Relaxed structures: P-3m1 SrMg2Sb2(0001) on F-43m GaAs(110)

5 cells of SrMg2Sb2(0001) on 4 of GaAs(110), with [1-100] along [1-10]; the film is strained by −2.1% and −4.1% in the plane and +2.0% along its normal. The learned potential PET-MAD placed the film on the substrate, for up to three pairs of terminations. DFT then relaxed up to 6 Å on each side of the interface, with the rest of the substrate held and the rest of the film rigid, and the same atoms of each slab alone.

The interface (48 As, 48 Ga, 30 Mg, 30 Sb and 15 Sr atoms), relaxed in r2SCAN+rVV10:
171
Lattice="-7.9899 0 0 -3.9949 -11.2994 0 0 0 60.48" pbc="T T F"
As -7.998 -10.071 7.143
As -4.003 -10.071 7.143
As -7.998 -4.421 7.143
As -4.003 -4.421 7.143
Ga -9.995 -8.879 7.812
Ga -6 -8.879 7.812
Ga -6 -3.229 7.812
Ga -2.005 -3.229 7.812
Ga -7.991 -11.285 9.296
Ga -3.996 -11.285 9.296
Ga -7.991 -5.635 9.296
Ga -3.996 -5.635 9.296
As -9.99 -7.053 9.396
As -5.995 -7.053 9.396
As -5.995 -1.403 9.396
As -2 -1.403 9.396
As -7.991 -9.912 11.362
As -3.996 -9.912 11.362
Ga -9.988 -8.489 11.394
Ga -5.992 -8.489 11.394
As -7.991 -4.263 11.362
As -3.996 -4.263 11.362
Ga -5.992 -2.839 11.394
Ga -1.998 -2.839 11.394
As -9.987 -7.062 13.376
As -5.992 -7.062 13.376
Ga -7.99 -5.65 13.376
Ga -3.995 -5.65 13.376
As -5.992 -1.412 13.376
As -1.998 -1.412 13.376
Ga -3.995 0 13.376
Ga 0 0 13.376
As -7.99 -9.887 15.373
As -3.995 -9.887 15.373
Ga -9.987 -8.475 15.373
Ga -5.992 -8.475 15.373
As -7.99 -4.237 15.373
As -3.995 -4.237 15.373
Ga -5.992 -2.825 15.373
Ga -1.998 -2.825 15.373
As -9.987 -7.062 17.371
As -5.992 -7.062 17.371
Ga -7.99 -5.65 17.371
Ga -3.995 -5.65 17.371
As -5.992 -1.412 17.371
As -1.998 -1.412 17.371
Ga -3.995 0 17.371
Ga 0 0 17.371
As -7.99 -9.887 19.368
As -3.995 -9.887 19.368
Ga -9.987 -8.475 19.368
Ga -5.992 -8.475 19.368
As -7.99 -4.237 19.368
As -3.995 -4.237 19.368
Ga -5.992 -2.825 19.368
Ga -1.998 -2.825 19.368
As -9.987 -7.062 21.366
As -5.992 -7.062 21.366
Ga -7.99 -5.65 21.366
Ga -3.995 -5.65 21.366
As -5.992 -1.412 21.366
As -1.998 -1.412 21.366
Ga -3.995 0 21.366
Ga 0 0 21.366
As -7.99 -9.887 23.363
As -3.995 -9.887 23.363
Ga -9.987 -8.475 23.363
Ga -5.992 -8.475 23.363
As -7.99 -4.237 23.363
As -3.995 -4.237 23.363
Ga -5.992 -2.825 23.363
Ga -1.998 -2.825 23.363
As -6.005 -7.055 25.341
Ga -3.994 -5.687 25.309
As -5.997 -1.377 25.331
As -1.99 -1.407 25.336
Ga -7.975 -11.285 25.39
Ga -4.006 -11.273 25.407
As -9.984 -7.08 25.35
Ga -8.001 -5.63 25.406
As -4.013 -4.193 27.248
Ga -10.004 -8.538 27.314
Ga -5.957 -8.449 27.333
Ga -6.01 -2.796 27.296
Ga -1.998 -2.802 27.329
As -7.959 -9.86 27.408
As -7.983 -4.224 27.439
As -4.017 -9.928 27.485
Ga -4.005 -5.939 28.858
As -9.986 -7.12 29.27
As -5.963 -1.526 29.331
Ga -8.038 -11.275 29.418
Ga -7.993 -5.725 29.429
As -2.119 -1.535 29.357
Ga -8.034 -0.3 29.421
As -5.973 -7.192 29.475
Mg -5.458 -9.257 31.379
Mg -1.639 -2.812 31.584
Mg -9.685 -7.664 31.738
Mg -5.387 -5.391 31.8
Mg -5.589 -1.069 31.824
Sb -8.099 -9.96 32.001
Sb -8.173 -5.198 32.18
Sb -0.241 -0.446 32.385
Sb -4.132 -3.141 32.771
Sb -4.132 -7.523 32.995
Sr -2.819 -0.724 34.547
Sr -6.853 -7.554 34.611
Sr -6.837 -3.029 34.59
Sr -10.774 -9.845 34.651
Sr -2.749 -5.261 34.693
Sb -5.458 -9.803 36.666
Sb -9.453 -7.543 36.666
Sb -5.458 -5.284 36.666
Sb -1.463 -3.024 36.666
Sb -5.458 -0.764 36.666
Mg -8.107 -9.803 37.612
Mg -4.112 -7.544 37.612
Mg -8.107 -5.284 37.612
Mg -4.112 -3.024 37.612
Mg -8.107 -0.764 37.612
Mg -5.473 -9.804 39.583
Mg -9.467 -7.544 39.583
Mg -5.473 -5.285 39.583
Mg -1.478 -3.025 39.583
Mg -5.473 -0.765 39.583
Sb -8.121 -9.804 40.528
Sb -4.126 -7.544 40.528
Sb -8.121 -5.284 40.528
Sb -4.126 -3.025 40.528
Sb -8.121 -0.765 40.528
Sr -10.784 -9.805 42.587
Sr -6.789 -7.545 42.587
Sr -2.794 -5.285 42.587
Sr -6.789 -3.025 42.587
Sr -2.794 -0.765 42.587
Sb -5.458 -9.803 44.645
Sb -9.453 -7.543 44.645
Sb -5.458 -5.284 44.645
Sb -1.463 -3.024 44.645
Sb -5.458 -0.764 44.645
Mg -8.107 -9.803 45.591
Mg -4.112 -7.544 45.591
Mg -8.107 -5.284 45.591
Mg -4.112 -3.024 45.591
Mg -8.107 -0.764 45.591
Mg -5.473 -9.804 47.562
Mg -9.467 -7.544 47.562
Mg -5.473 -5.285 47.562
Mg -1.478 -3.025 47.562
Mg -5.473 -0.765 47.562
Sb -8.121 -9.804 48.507
Sb -4.126 -7.544 48.507
Sb -8.121 -5.284 48.507
Sb -4.126 -3.025 48.507
Sb -8.121 -0.765 48.507
Sr -10.77 -9.806 50.555
Sr -6.775 -7.546 50.555
Sr -2.78 -5.286 50.555
Sr -6.775 -3.026 50.555
Sr -2.78 -0.766 50.555
Sb -5.444 -9.807 52.696
Sb -9.439 -7.547 52.696
Sb -5.444 -5.287 52.696
Sb -1.449 -3.027 52.696
Sb -5.444 -0.767 52.696
Mg -8.09 -9.804 53.365
Mg -4.094 -7.545 53.365
Mg -8.09 -5.285 53.365
Mg -4.095 -3.025 53.365
Mg -8.09 -0.765 53.365

The strained slab of P-3m1 SrMg2Sb2(0001) alone (30 Mg, 30 Sb and 15 Sr atoms), relaxed in r2SCAN+rVV10:
75
Lattice="-7.9899 0 0 -3.9949 -11.2994 0 0 0 35.84" pbc="T T F"
Mg -5.502 -9.797 7.141
Mg -9.496 -7.538 7.142
Mg -5.502 -5.278 7.142
Mg -1.507 -3.018 7.139
Mg -5.502 -0.756 7.138
Sb -8.143 -9.799 7.816
Sb -4.149 -7.539 7.82
Sb -8.144 -5.278 7.816
Sb -4.15 -3.018 7.814
Sb -8.143 -0.758 7.813
Sr -10.801 -9.801 9.956
Sr -6.807 -7.54 9.956
Sr -2.811 -5.279 9.955
Sr -6.807 -3.02 9.954
Sr -2.811 -0.761 9.955
Sb -5.461 -9.8 12.003
Sb -9.456 -7.54 12.003
Sb -5.461 -5.28 12.003
Sb -1.466 -3.02 12.003
Sb -5.461 -0.76 12.003
Mg -8.109 -9.8 12.948
Mg -4.114 -7.54 12.948
Mg -8.109 -5.28 12.948
Mg -4.114 -3.02 12.948
Mg -8.109 -0.76 12.948
Mg -5.475 -9.801 14.92
Mg -9.47 -7.541 14.92
Mg -5.475 -5.281 14.92
Mg -1.48 -3.021 14.92
Mg -5.475 -0.761 14.92
Sb -8.124 -9.801 15.865
Sb -4.129 -7.541 15.865
Sb -8.124 -5.281 15.865
Sb -4.129 -3.021 15.865
Sb -8.124 -0.761 15.865
Sr -10.787 -9.801 17.924
Sr -6.792 -7.541 17.924
Sr -2.797 -5.281 17.924
Sr -6.792 -3.021 17.924
Sr -2.797 -0.762 17.924
Sb -5.461 -9.8 19.982
Sb -9.456 -7.54 19.982
Sb -5.461 -5.28 19.982
Sb -1.466 -3.02 19.982
Sb -5.461 -0.76 19.982
Mg -8.109 -9.8 20.927
Mg -4.114 -7.54 20.927
Mg -8.109 -5.28 20.927
Mg -4.114 -3.02 20.927
Mg -8.109 -0.76 20.927
Mg -5.475 -9.801 22.898
Mg -9.47 -7.541 22.898
Mg -5.475 -5.281 22.898
Mg -1.48 -3.021 22.898
Mg -5.475 -0.761 22.898
Sb -8.124 -9.801 23.844
Sb -4.129 -7.541 23.844
Sb -8.124 -5.281 23.844
Sb -4.129 -3.021 23.844
Sb -8.124 -0.761 23.844
Sr -10.773 -9.802 25.892
Sr -6.778 -7.543 25.892
Sr -2.783 -5.283 25.892
Sr -6.778 -3.023 25.892
Sr -2.783 -0.763 25.892
Sb -5.447 -9.803 28.033
Sb -9.442 -7.543 28.033
Sb -5.447 -5.283 28.033
Sb -1.452 -3.024 28.033
Sb -5.447 -0.764 28.033
Mg -8.092 -9.801 28.702
Mg -4.097 -7.541 28.702
Mg -8.092 -5.281 28.702
Mg -4.097 -3.021 28.702
Mg -8.092 -0.761 28.702
